Relaxed surfaces of V (Im-3m)

Miller indices refer to the conventional cell with roughly a = 3.0 Å. A slab's termination, or an adsorbate's site, needn't be the most stable one. Unless it was free, the lattice is the bulk crystal's, which may come from another functional.

A (110) slab (V7), relaxed in PBEsol:
7
Lattice="2.5622 0 0 -0.8541 2.4157 0 0 0 27.1124" pbc="T T F"
V 0 0 7.403
V 0.854 1.208 9.374
V 0 0 11.474
V 0.854 1.208 13.556
V 0 0 15.639
V 0.854 1.208 17.738
V 0 0 19.709

A (100) slab (V11), relaxed in PBEsol:
11
Lattice="2.9586 0 0 0 2.9586 0 0 0 29.3532" pbc="T T F"
V 0 0 7.447
V 1.479 1.479 8.736
V 0 0 10.217
V 1.479 1.479 11.737
V 0 0 13.181
V 1.479 1.479 14.677
V 0 0 16.173
V 1.479 1.479 17.616
V 0 0 19.136
V 1.479 1.479 20.617
V 0 0 21.907

A (310) slab (V17), relaxed in PBEsol:
17
Lattice="2.9586 0 0 -1.4793 4.678 0 0 0 29.5296" pbc="T T F"
V 0 0.229 7.514
V 0 2.987 8.22
V 1.479 0.999 9.162
V 1.479 3.792 10.054
V 0 1.915 11.049
V 1.479 0.014 11.976
V 1.479 2.816 12.894
V 0 0.951 13.815
V 0 3.742 14.765
V 1.479 1.856 15.715
V 1.479 4.668 16.636
V 0 2.792 17.553
V 1.479 0.892 18.481
V 1.479 3.693 19.476
V 0 1.807 20.367
V 0 4.498 21.309
V 1.479 2.578 22.015

A (211) slab (V13), relaxed in PBEsol:
13
Lattice="2.5622 0 0 0 4.1841 0 0 0 29.0543" pbc="T T F"
V 2.398 0 7.477
V 0.802 2.092 8.521
V 1.646 0 9.681
V 2.523 2.092 10.931
V 0.856 0 12.098
V 1.707 2.092 13.32
V 0 0 14.527
V 0.856 2.092 15.734
V 1.706 0 16.956
V 0.039 2.092 18.123
V 0.916 0 19.373
V 1.76 2.092 20.534
V 0.164 0 21.578

A (321) slab (V20), relaxed in PBEsol:
20
Lattice="2.5622 0 0 -0.8541 6.3914 0 0 0 29.5838" pbc="T T F"
V 1.699 6.351 7.519
V -0.04 4.177 8.101
V 0.817 1.852 8.881
V 0.853 5.951 9.693
V 1.686 3.643 10.412
V -0.016 1.387 11.261
V 0.007 5.483 12.005
V 0.858 3.202 12.813
V 1.71 0.918 13.612
V 1.704 5.014 14.387
V 0.004 2.747 15.197
V 0.852 0.452 15.972
V 0.85 4.558 16.771
V 1.701 2.278 17.579
V -0.838 6.373 18.322
V 0.022 4.118 19.172
V 0.855 1.81 19.891
V 0.891 5.909 20.703
V 1.748 3.583 21.483
V 0.009 1.41 22.065

A (411) slab (V22), relaxed in PBEsol:
22
Lattice="4.1841 0 0 -2.0921 4.4379 0 0 0 29.2045" pbc="T T F"
V 0 0.414 7.553
V 2.092 2.239 8.111
V 0 4.146 8.692
V 0 1.618 9.41
V 2.092 3.58 10.025
V 2.092 1.082 10.791
V 0 3.01 11.473
V 0 0.499 12.183
V 2.092 2.474 12.843
V 2.092 0.017 13.561
V 0 1.982 14.249
V 2.092 3.935 14.956
V 2.092 1.462 15.644
V 0 3.444 16.361
V 0 0.981 17.021
V 2.092 2.908 17.732
V 2.092 0.397 18.414
V 0 2.338 19.179
V 2.092 4.299 19.794
V 2.092 1.772 20.513
V 0 3.678 21.094
V 0 1.065 21.651
